Relaxed surfaces of PtCuBe2 (P21)

Miller indices refer to the conventional cell with roughly a = 4.4 Å, b = 4.4 Å, c = 4.4 Å, beta = 90.3°. A slab's termination, or an adsorbate's site, needn't be the most stable one. Unless it was free, the lattice is the bulk crystal's, which may come from another functional.

A (100) slab (12 Be, 6 Cu and 6 Pt atoms), relaxed in r2SCAN:
24
Lattice="4.4149 0 0 0 4.4704 0 0 0 26.2648" pbc="T T F"
Cu 0.297 3.877 7.273
Be 2.608 2.903 7.44
Pt 2.505 0.678 8.003
Be 0.182 1.593 7.973
Pt 1.441 2.86 9.449
Be 3.71 3.777 9.394
Be 1.542 0.638 10.177
Cu 3.726 1.587 10.305
Cu 0.133 3.827 11.543
Be 2.317 2.911 11.638
Pt 2.414 0.658 12.431
Be 0.131 1.516 12.481
Pt 1.334 2.893 13.834
Be 3.617 3.751 13.784
Be 1.431 0.676 14.626
Cu 3.615 1.592 14.722
Cu 0.022 3.822 15.96
Be 2.206 2.873 16.088
Pt 2.307 0.625 16.816
Be 0.038 1.542 16.871
Pt 1.243 2.913 18.262
Be 3.566 3.828 18.291
Be 1.14 0.668 18.825
Cu 3.451 1.641 18.992

A (011) slab (16 Be, 8 Cu and 8 Pt atoms), relaxed in r2SCAN with the first 12 atoms held:
32
Lattice="4.4226 0 0 0.1665 6.2808 0 0 0 26.227" pbc="T T F"
Pt 3.615 0.797 10.973
Cu 1.62 5.52 11.21
Pt 0.641 3.111 11.81
Be 3.776 4.976 11.891
Be 2.858 2.446 12.465
Be 0.48 0.902 12.837
Cu 2.636 0.228 13.39
Be 1.398 4.625 13.439
Pt 3.615 3.979 14.113
Cu 1.454 2.421 14.35
Pt 0.475 0.012 14.95
Be 3.61 1.877 15.031
Cu 2.858 0.159 7.332
Be 1.674 4.463 7.551
Pt 3.833 3.852 7.868
Cu 1.664 2.28 8.091
Pt 0.827 6.208 8.646
Be 3.837 1.815 8.784
Be 3.059 5.515 9.357
Be 0.68 4.001 9.703
Be 1.394 1.425 10.321
Cu 2.818 3.323 10.297
Be 2.898 5.741 15.66
Be 0.537 4.081 15.928
Be 1.381 1.464 16.444
Cu 2.696 3.448 16.458
Pt 3.498 0.874 17.528
Cu 1.498 5.523 17.478
Pt 0.565 3.156 18.03
Be 3.697 4.999 17.966
Be 1.353 1.112 18.591
Be 2.787 2.828 18.59

A (101) slab (16 Be, 8 Cu and 8 Pt atoms), relaxed in r2SCAN with the first 12 atoms held:
32
Lattice="4.4704 0 0 0 6.3658 0 0 0 25.8039" pbc="T T F"
Be 1.556 2.936 11.114
Cu 2.862 4.89 11.121
Pt 3.804 2.457 11.708
Pt 1.569 0.699 11.97
Be 3.791 0.22 12.564
Cu 0.627 4.632 12.558
Be 2.953 3.937 13.24
Be 0.718 2.397 13.503
Cu 2.862 1.702 14.186
Be 1.556 6.114 14.179
Pt 3.804 5.635 14.773
Pt 1.569 3.876 15.035
Be 3.766 3.749 7.533
Be 0.681 2.032 7.607
Cu 2.953 1.721 8.136
Be 1.673 6.164 8.286
Pt 3.904 5.705 8.577
Pt 1.634 3.866 8.652
Cu 0.698 1.415 9.622
Be 3.939 3.485 9.647
Be 2.987 0.735 10.219
Be 0.746 5.477 10.414
Cu 0.642 1.44 15.572
Be 3.769 3.373 15.646
Be 2.967 0.812 16.273
Be 0.806 5.59 16.509
Be 1.656 2.845 17.207
Cu 2.888 4.826 17.317
Pt 3.879 2.427 17.812
Pt 1.622 0.659 18.048
Be 3.86 0.21 18.372
Cu 0.624 4.587 18.436

A (110) slab (16 Be, 8 Cu and 8 Pt atoms), relaxed in r2SCAN with the first 12 atoms held:
32
Lattice="4.4149 0 0 -0.1668 6.2862 0 0 0 26.2801" pbc="T T F"
Be 0.129 3.671 11.318
Pt 1.332 5.594 11.294
Pt 2.416 3.013 11.863
Cu 0.156 1.462 12.133
Cu 3.592 5.305 12.842
Be 2.348 0.899 12.884
Be 1.4 4.548 13.396
Be 3.619 2.967 13.784
Pt 1.332 2.415 14.437
Be 0.129 0.492 14.461
Pt 2.249 6.12 15.006
Cu -0.011 4.569 15.276
Be 3.687 2.12 7.617
Be 2.314 4.321 7.569
Pt 1.522 2.372 8.178
Be 0.451 0.369 8.429
Pt 2.528 6.198 8.62
Cu 0.093 4.43 8.715
Cu 3.817 2.128 9.828
Be 2.276 4.029 9.76
Be 1.647 1.415 10.326
Be 3.609 6.003 10.592
Cu 3.607 2.12 15.954
Be 2.154 3.995 16.001
Be 1.439 1.46 16.547
Be 3.524 6.082 16.866
Be 0.115 3.569 17.565
Pt 1.21 5.553 17.596
Pt 2.364 3.053 18.145
Cu 0.075 1.446 18.374
Be 2.351 0.936 18.671
Cu 3.444 5.306 18.923

A (101) slab (32 Be, 16 Cu and 16 Pt atoms), relaxed in r2SCAN:
64
Lattice="4.4704 0 0 0 12.7315 0 0 0 26.7432" pbc="T T F"
Be 3.694 10.078 7.528
Be 0.596 8.334 7.572
Cu 2.856 8.05 8.081
Cu 2.826 1.747 8.324
Be 1.601 6.136 8.292
Be 1.566 12.494 8.293
Pt 3.845 5.701 8.627
Pt 1.538 10.206 8.607
Pt 3.791 12.037 8.614
Pt 1.632 3.918 8.912
Cu 0.596 1.492 9.415
Be 3.892 3.526 9.507
Cu 0.656 7.786 9.618
Be 3.815 9.802 9.639
Be 2.983 0.717 10.245
Be 2.966 7.12 10.202
Be 0.685 11.827 10.402
Be 0.693 5.506 10.452
Be 1.489 9.374 11.007
Be 1.456 2.969 11.066
Cu 2.848 4.905 11.143
Cu 2.801 11.254 11.144
Pt 3.721 2.473 11.676
Pt 3.744 8.843 11.718
Pt 1.497 0.672 11.931
Pt 1.539 7.056 11.97
Be 3.718 0.24 12.62
Cu 0.58 4.626 12.567
Be 3.757 6.609 12.59
Cu 0.561 10.997 12.555
Be 2.899 3.955 13.239
Be 2.917 10.311 13.302
Be 0.682 2.388 13.441
Be 0.664 8.745 13.504
Be 1.483 12.46 14.123
Cu 2.796 1.703 14.188
Be 1.522 6.091 14.153
Cu 2.815 8.073 14.176
Pt 3.774 5.643 14.773
Pt 3.732 12.027 14.812
Pt 1.509 3.857 15.026
Pt 1.486 10.226 15.067
Cu 0.566 1.445 15.599
Cu 0.613 7.794 15.6
Be 3.725 3.326 15.736
Be 3.691 9.731 15.678
Be 2.92 0.872 16.341
Be 2.928 7.194 16.291
Be 0.731 5.579 16.541
Be 0.748 11.983 16.498
Be 1.58 2.898 17.104
Cu 2.891 4.913 17.125
Be 1.657 9.173 17.236
Cu 2.831 11.208 17.328
Pt 3.867 8.781 17.831
Pt 1.556 0.662 18.129
Pt 3.773 2.494 18.136
Pt 1.61 6.998 18.116
Cu 0.59 10.953 18.419
Be 3.801 0.205 18.451
Be 3.837 6.563 18.451
Cu 0.62 4.649 18.662
Be 1.459 2.622 19.215
Be 2.832 4.365 19.171
